Relaxed structures: NaAg3TiSe4

In NaAg3TiSe4, every Ti atom was replaced by Si, Zr, Sn or Hf. Each began in the structure of NaAg3TiSe4, and the atoms and the lattice relaxed within its symmetry.

NaAg3TiSe4 (P-43m), relaxed in LDA (our DFT code):
{"group": "P-43m", "cell": {"a": 6.056}, "sites": [["Ag", "3c", 0, 0.5, 0.5], ["Na", "1a", 0, 0, 0], ["Se", "4e", 0.2693, 0.2693, 0.2693], ["Ti", "1b", 0.5, 0.5, 0.5]]}

NaAg3TiSe4 (P-43m), relaxed in SCAN (VASP):
{"group": "P-43m", "cell": {"a": 6.198}, "sites": [["Ag", "3c", 0, 0.5, 0.5], ["Na", "1a", 0, 0, 0], ["Se", "4e", 0.2722, 0.2722, 0.2722], ["Ti", "1b", 0.5, 0.5, 0.5]]}

NaAg3TiSe4 (P-43m), relaxed in MS1 (VASP):
{"group": "P-43m", "cell": {"a": 6.227}, "sites": [["Ag", "3c", 0, 0.5, 0.5], ["Na", "1a", 0, 0, 0], ["Se", "4e", 0.2727, 0.2727, 0.2727], ["Ti", "1b", 0.5, 0.5, 0.5]]}

NaAg3SiSe4 (P-43m), unstable to distortion according to a learned potential, relaxed in PBEsol (VASP):
{"group": "P-43m", "cell": {"a": 6.355}, "sites": [["Ag", "3c", 0, 0.5, 0.5], ["Na", "1a", 0, 0, 0], ["Se", "4e", 0.2894, 0.2894, 0.2894], ["Si", "1b", 0.5, 0.5, 0.5]]}

NaAg3SiSe4 (P-43m), unstable to distortion according to a learned potential, relaxed in SCAN (VASP):
{"group": "P-43m", "cell": {"a": 6.419}, "sites": [["Ag", "3c", 0, 0.5, 0.5], ["Na", "1a", 0, 0, 0], ["Se", "4e", 0.292, 0.292, 0.292], ["Si", "1b", 0.5, 0.5, 0.5]]}

NaAg3SiSe4 (P-43m), unstable to distortion according to a learned potential, relaxed in MS1 (VASP):
{"group": "P-43m", "cell": {"a": 6.438}, "sites": [["Ag", "3c", 0, 0.5, 0.5], ["Na", "1a", 0, 0, 0], ["Se", "4e", 0.2927, 0.2927, 0.2927], ["Si", "1b", 0.5, 0.5, 0.5]]}

NaAg3SiSe4 (P-43m), unstable to distortion according to a learned potential, relaxed in LDA (SIESTA):
{"group": "P-43m", "cell": {"a": 6.304}, "sites": [["Ag", "3c", 0, 0.5, 0.5], ["Na", "1a", 0, 0, 0], ["Se", "4e", 0.2863, 0.2863, 0.2863], ["Si", "1b", 0.5, 0.5, 0.5]]}

NaAg3ZrSe4 (P-43m), relaxed in SCAN (VASP):
{"group": "P-43m", "cell": {"a": 6.276}, "sites": [["Ag", "3c", 0, 0.5, 0.5], ["Na", "1a", 0, 0, 0], ["Se", "4e", 0.2648, 0.2648, 0.2648], ["Zr", "1b", 0.5, 0.5, 0.5]]}

NaAg3ZrSe4 (P-43m), relaxed in MS1 (VASP):
{"group": "P-43m", "cell": {"a": 6.298}, "sites": [["Ag", "3c", 0, 0.5, 0.5], ["Na", "1a", 0, 0, 0], ["Se", "4e", 0.2657, 0.2657, 0.2657], ["Zr", "1b", 0.5, 0.5, 0.5]]}

NaAg3ZrSe4 (P-43m), relaxed in LDA (SIESTA):
{"group": "P-43m", "cell": {"a": 6.181}, "sites": [["Ag", "3c", 0, 0.5, 0.5], ["Na", "1a", 0, 0, 0], ["Se", "4e", 0.2622, 0.2622, 0.2622], ["Zr", "1b", 0.5, 0.5, 0.5]]}

NaAg3SnSe4 (P-43m), unstable to distortion according to a learned potential, relaxed in PBEsol (VASP):
{"group": "P-43m", "cell": {"a": 6.364}, "sites": [["Ag", "3c", 0, 0.5, 0.5], ["Na", "1a", 0, 0, 0], ["Se", "4e", 0.2681, 0.2681, 0.2681], ["Sn", "1b", 0.5, 0.5, 0.5]]}

NaAg3SnSe4 (P-43m), unstable to distortion according to a learned potential, relaxed in SCAN (VASP):
{"group": "P-43m", "cell": {"a": 6.413}, "sites": [["Ag", "3c", 0, 0.5, 0.5], ["Na", "1a", 0, 0, 0], ["Se", "4e", 0.2695, 0.2695, 0.2695], ["Sn", "1b", 0.5, 0.5, 0.5]]}

NaAg3SnSe4 (P-43m), unstable to distortion according to a learned potential, relaxed in MS1 (VASP):
{"group": "P-43m", "cell": {"a": 6.434}, "sites": [["Ag", "3c", 0, 0.5, 0.5], ["Na", "1a", 0, 0, 0], ["Se", "4e", 0.2698, 0.2698, 0.2698], ["Sn", "1b", 0.5, 0.5, 0.5]]}

NaAg3SnSe4 (P-43m), unstable to distortion according to a learned potential, relaxed in LDA (SIESTA):
{"group": "P-43m", "cell": {"a": 6.284}, "sites": [["Ag", "3c", 0, 0.5, 0.5], ["Na", "1a", 0, 0, 0], ["Se", "4e", 0.2627, 0.2627, 0.2627], ["Sn", "1b", 0.5, 0.5, 0.5]]}

NaAg3HfSe4 (P-43m), relaxed in PBEsol (VASP):
{"group": "P-43m", "cell": {"a": 6.224}, "sites": [["Ag", "3c", 0, 0.5, 0.5], ["Hf", "1b", 0.5, 0.5, 0.5], ["Na", "1a", 0, 0, 0], ["Se", "4e", 0.2658, 0.2658, 0.2658]]}

NaAg3HfSe4 (P-43m), relaxed in LDA (our DFT code):
{"group": "P-43m", "cell": {"a": 6.126}, "sites": [["Ag", "3c", 0, 0.5, 0.5], ["Hf", "1b", 0.5, 0.5, 0.5], ["Na", "1a", 0, 0, 0], ["Se", "4e", 0.2636, 0.2636, 0.2636]]}

NaAg3HfSe4 (P-43m), relaxed in SCAN (VASP):
{"group": "P-43m", "cell": {"a": 6.263}, "sites": [["Ag", "3c", 0, 0.5, 0.5], ["Hf", "1b", 0.5, 0.5, 0.5], ["Na", "1a", 0, 0, 0], ["Se", "4e", 0.2672, 0.2672, 0.2672]]}

NaAg3HfSe4 (P-43m), relaxed in MS1 (VASP):
{"group": "P-43m", "cell": {"a": 6.285}, "sites": [["Ag", "3c", 0, 0.5, 0.5], ["Hf", "1b", 0.5, 0.5, 0.5], ["Na", "1a", 0, 0, 0], ["Se", "4e", 0.2675, 0.2675, 0.2675]]}

NaAg3SiSe4 (P-43m), held on the lattice of NaAg3TiSe4, relaxed in r2SCAN (our DFT code):
{"group": "P-43m", "cell": {"a": 6.24}, "sites": [["Ag", "3c", 0, 0.5, 0.5], ["Na", "1a", 0, 0, 0], ["Se", "4e", 0.2849, 0.2849, 0.2849], ["Si", "1b", 0.5, 0.5, 0.5]]}

NaAg3SiSe4 (P-43m), held on the lattice of NaAg3TiSe4, relaxed in PBEsol (VASP):
{"group": "P-43m", "cell": {"a": 6.152}, "sites": [["Ag", "3c", 0, 0.5, 0.5], ["Na", "1a", 0, 0, 0], ["Se", "4e", 0.2814, 0.2814, 0.2814], ["Si", "1b", 0.5, 0.5, 0.5]]}

NaAg3SiSe4 (P-43m), held on the lattice of NaAg3TiSe4, relaxed in SCAN (VASP):
{"group": "P-43m", "cell": {"a": 6.198}, "sites": [["Ag", "3c", 0, 0.5, 0.5], ["Na", "1a", 0, 0, 0], ["Se", "4e", 0.2835, 0.2835, 0.2835], ["Si", "1b", 0.5, 0.5, 0.5]]}

NaAg3SiSe4 (P-43m), held on the lattice of NaAg3TiSe4, relaxed in MS1 (VASP):
{"group": "P-43m", "cell": {"a": 6.227}, "sites": [["Ag", "3c", 0, 0.5, 0.5], ["Na", "1a", 0, 0, 0], ["Se", "4e", 0.2849, 0.2849, 0.2849], ["Si", "1b", 0.5, 0.5, 0.5]]}

NaAg3SiSe4 (P-43m), held on the lattice of NaAg3TiSe4, relaxed in LDA (SIESTA):
{"group": "P-43m", "cell": {"a": 6.108}, "sites": [["Ag", "3c", 0, 0.5, 0.5], ["Na", "1a", 0, 0, 0], ["Se", "4e", 0.2779, 0.2779, 0.2779], ["Si", "1b", 0.5, 0.5, 0.5]]}
